Relaxed structures: Ti5Si3O

One point defect at a time was put into Ti5Si3O: O vacancy; Si vacancy; N interstitial. The perfect cell has 36 atoms. Its lattice was held, and the atoms relaxed.

Ti5Si3O (P63/mcm), relaxed in PBEsol:
{"group": "P6_3/mcm", "cell": {"a": 7.363, "c": 5.088}, "sites": [["O", "2b", 0, 0, 0], ["Si", "6g", 0, 0.4075, 0.75], ["Ti", "4d", "1/3", "2/3", 0], ["Ti", "6g", 0, 0.2362, 0.25]]}

Ti5Si3O (P63/mcm), relaxed in r2SCAN+rVV10:
{"group": "P6_3/mcm", "cell": {"a": 7.394, "c": 5.11}, "sites": [["O", "2b", 0, 0, 0], ["Si", "6g", 0, 0.4075, 0.75], ["Ti", "4d", "1/3", "2/3", 0], ["Ti", "6g", 0, 0.2373, 0.25]]}

A neutral O vacancy in Ti5Si3O (P63/mcm), 36-atom cell, relaxed in r2SCAN:
{"group": "P-31m", "cell": {"a": 7.407, "c": 10.243}, "sites": [["O", "1b", 0, 0, 0.5], ["O", "2e", 0, 0, 0.2423], ["Si", "6k", 0, 0.4004, 0.8776], ["Si", "6k", 0, 0.4073, 0.3756], ["Ti", "2c", "1/3", "2/3", 0], ["Ti", "2d", "1/3", "2/3", 0.5], ["Ti", "4h", "1/3", "2/3", 0.2491], ["Ti", "6k", 0, 0.2374, 0.6258], ["Ti", "6k", 0, 0.2407, 0.1264]]}

A neutral O vacancy in Ti5Si3O (P63/mcm), 36-atom cell, relaxed in PBEsol:
{"group": "P-31m", "cell": {"a": 7.363, "c": 10.175}, "sites": [["O", "1b", 0, 0, 0.5], ["O", "2e", 0, 0, 0.2418], ["Si", "6k", 0, 0.4004, 0.8774], ["Si", "6k", 0, 0.4075, 0.3757], ["Ti", "2c", "1/3", "2/3", 0], ["Ti", "2d", "1/3", "2/3", 0.5], ["Ti", "4h", "1/3", "2/3", 0.2493], ["Ti", "6k", 0, 0.2358, 0.6261], ["Ti", "6k", 0, 0.2402, 0.1263]]}

A neutral O vacancy in Ti5Si3O (P63/mcm), 36-atom cell, relaxed in r2SCAN+rVV10:
{"group": "P-31m", "cell": {"a": 7.394, "c": 10.22}, "sites": [["O", "1b", 0, 0, 0.5], ["O", "2e", 0, 0, 0.2424], ["Si", "6k", 0, 0.4004, 0.8775], ["Si", "6k", 0, 0.4072, 0.3756], ["Ti", "2c", "1/3", "2/3", 0], ["Ti", "2d", "1/3", "2/3", 0.5], ["Ti", "4h", "1/3", "2/3", 0.2491], ["Ti", "6k", 0, 0.2373, 0.6258], ["Ti", "6k", 0, 0.2406, 0.1263]]}

A neutral Si vacancy in Ti5Si3O (P63/mcm), 36-atom cell, relaxed in r2SCAN:
{"group": "Amm2", "cell": {"a": 10.243, "b": 12.829, "c": 7.407}, "sites": [["O", "4c", 0.125, 0, 0.0006], ["O", "4c", 0.3762, 0, 0.99], ["Si", "2a", 0, 0, 0.5934], ["Si", "4c", 0.2471, 0, 0.4033], ["Si", "4d", 0, 0.2034, 0.2051], ["Si", "4e", 0.5, 0.2055, 0.2044], ["Si", "8f", 0.2567, 0.2043, 0.7979], ["Ti", "2a", 0, 0, 0.2389], ["Ti", "2b", 0.5, 0, 0.2292], ["Ti", "4c", 0.2437, 0, 0.7633], ["Ti", "4d", 0, 0.1194, 0.8818], ["Ti", "4e", 0.5, 0.1194, 0.8867], ["Ti", "8f", 0.1265, 0.1677, 0.5015], ["Ti", "8f", 0.2493, 0.1194, 0.1169], ["Ti", "8f", 0.3768, 0.1578, 0.5027]]}

A neutral Si vacancy in Ti5Si3O (P63/mcm), 36-atom cell, relaxed in PBEsol:
{"group": "Amm2", "cell": {"a": 10.175, "b": 12.754, "c": 7.363}, "sites": [["O", "4c", 0.1248, 0, 0.0003], ["O", "4c", 0.3757, 0, 0.991], ["Si", "2a", 0, 0, 0.5933], ["Si", "4c", 0.2461, 0, 0.4031], ["Si", "4d", 0, 0.2034, 0.2052], ["Si", "4e", 0.5, 0.2056, 0.2043], ["Si", "8f", 0.2569, 0.2045, 0.798], ["Ti", "2a", 0, 0, 0.2374], ["Ti", "2b", 0.5, 0, 0.2283], ["Ti", "4c", 0.2437, 0, 0.7641], ["Ti", "4d", 0, 0.1189, 0.8826], ["Ti", "4e", 0.5, 0.1185, 0.8865], ["Ti", "8f", 0.1266, 0.1677, 0.5016], ["Ti", "8f", 0.2493, 0.1186, 0.1162], ["Ti", "8f", 0.3771, 0.1573, 0.5028]]}

A neutral Si vacancy in Ti5Si3O (P63/mcm), 36-atom cell, relaxed in r2SCAN+rVV10:
{"group": "Amm2", "cell": {"a": 10.22, "b": 12.806, "c": 7.394}, "sites": [["O", "4c", 0.1239, 0, 0.9902], ["O", "4c", 0.375, 0, 0.0005], ["Si", "2b", 0.5, 0, 0.5934], ["Si", "4c", 0.2531, 0, 0.4032], ["Si", "4d", 0, 0.2054, 0.2043], ["Si", "4e", 0.5, 0.2033, 0.205], ["Si", "8f", 0.2432, 0.2044, 0.798], ["Ti", "2a", 0, 0, 0.2295], ["Ti", "2b", 0.5, 0, 0.2388], ["Ti", "4c", 0.2562, 0, 0.7632], ["Ti", "4d", 0, 0.1192, 0.8864], ["Ti", "4e", 0.5, 0.1195, 0.8818], ["Ti", "8f", 0.1231, 0.1576, 0.5028], ["Ti", "8f", 0.2506, 0.1194, 0.1169], ["Ti", "8f", 0.3735, 0.1677, 0.5015]]}

A neutral N interstitial in Ti5Si3O (P63/mcm), 36-atom cell, relaxed in r2SCAN:
37
Lattice="7.4071 0 0 -3.7035 6.4147 0 0 0 10.2433" pbc="T T T"
Ti 3.594 2.11 0.037
Ti 0.048 4.34 0.037
Ti 1.738 -0.001 1.255
Si 4.373 0.008 1.324
Ti 6.513 1.513 1.346
Si 1.479 2.614 1.324
Si 5.183 3.816 1.33
Ti 2.804 4.892 1.255
Ti 3.684 2.12 2.568
Ti -0.005 4.266 2.568
O 3.693 6.397 2.55
Ti 0.895 1.499 3.803
Si 5.885 2.601 3.801
Si 2.191 3.77 3.825
Ti 4.564 4.889 3.804
Si -0.687 6.384 3.825
Ti 1.927 6.371 3.803
Ti 3.715 2.081 5.113
Ti 0.013 4.221 5.113
O 3.686 6.409 5.091
Ti 6.508 1.522 6.157
Si 5.177 3.826 6.189
Si 1.564 2.577 6.41
Ti 2.817 4.875 6.383
Si 0.659 6.331 6.41
Ti -1.958 6.395 6.383
Ti 3.933 2.173 7.703
Ti -0.176 4.078 7.703
O 3.816 6.184 7.665
N 6.292 1.896 8.016
Ti 5.685 0.026 8.888
Ti 0.808 1.486 8.888
Si 2.16 3.756 8.868
Si -0.66 6.405 8.868
Ti 4.567 4.883 8.976
Si 5.81 2.73 9.452
O 7.381 0.009 10.224

A neutral N interstitial in Ti5Si3O (P63/mcm), 36-atom cell, relaxed in PBEsol:
37
Lattice="7.3633 0 0 -3.6817 6.3768 0 0 0 10.1752" pbc="T T T"
Ti 3.569 2.096 0.039
Ti 0.051 4.317 0.039
Ti 2.791 4.867 1.246
Ti -1.96 6.375 1.246
Si 4.348 0.009 1.314
Ti 6.482 1.492 1.333
Si 1.469 2.598 1.314
Si 5.152 3.795 1.337
O 3.674 6.355 2.529
Ti 3.659 2.105 2.551
Ti -0.002 4.243 2.551
Ti 0.885 1.482 3.778
Si 5.852 2.582 3.767
Si 2.178 3.746 3.802
Ti 4.534 4.865 3.781
Si -0.682 6.346 3.802
Ti 1.925 6.333 3.778
Ti 3.693 2.07 5.077
Ti 0.012 4.196 5.077
O 3.67 6.361 5.053
Ti 6.472 1.509 6.104
Si 5.146 3.805 6.153
Ti 2.804 4.853 6.342
Ti -1.954 6.357 6.342
Si 1.554 2.561 6.365
Si 0.656 6.294 6.365
O 3.788 6.157 7.615
Ti 3.919 2.161 7.654
Ti -0.18 4.045 7.654
N 6.246 1.899 7.947
Ti 5.664 0.036 8.826
Ti 0.788 1.472 8.826
Si 2.149 3.737 8.811
Si -0.66 6.367 8.811
Ti 4.538 4.858 8.92
Si 5.775 2.716 9.403
O 7.341 0.003 10.156

A neutral N interstitial in Ti5Si3O (P63/mcm), 36-atom cell, relaxed in r2SCAN+rVV10:
37
Lattice="7.3936 0 0 -3.6968 6.4031 0 0 0 10.2196" pbc="T T T"
Ti 3.586 2.106 0.037
Ti 0.049 4.332 0.037
Si 4.366 0.009 1.32
Ti 6.501 1.509 1.342
Si 1.476 2.608 1.32
Si 5.174 3.81 1.328
Ti 2.799 4.882 1.252
Ti -1.962 6.402 1.252
O 3.687 6.384 2.544
Ti 3.677 2.115 2.562
Ti -0.005 4.259 2.562
Ti 0.894 1.495 3.794
Si 5.875 2.595 3.79
Si 2.187 3.763 3.817
Ti 4.556 4.879 3.795
Si -0.686 6.372 3.817
Ti 1.924 6.359 3.794
Ti 3.708 2.078 5.101
Ti 0.012 4.212 5.101
O 3.681 6.394 5.078
Ti 6.497 1.516 6.142
Si 5.168 3.82 6.177
Si 1.561 2.572 6.395
Ti 2.812 4.866 6.368
Si 0.658 6.32 6.395
Ti -1.954 6.383 6.368
O 3.806 6.178 7.645
Ti 3.926 2.169 7.686
Ti -0.176 4.07 7.686
N 6.279 1.894 7.997
Si 2.156 3.751 8.848
Si -0.661 6.393 8.848
Ti 5.674 0.026 8.868
Ti 0.806 1.485 8.868
Ti 4.558 4.875 8.955
Si 5.799 2.726 9.433
O 7.368 0.009 10.201
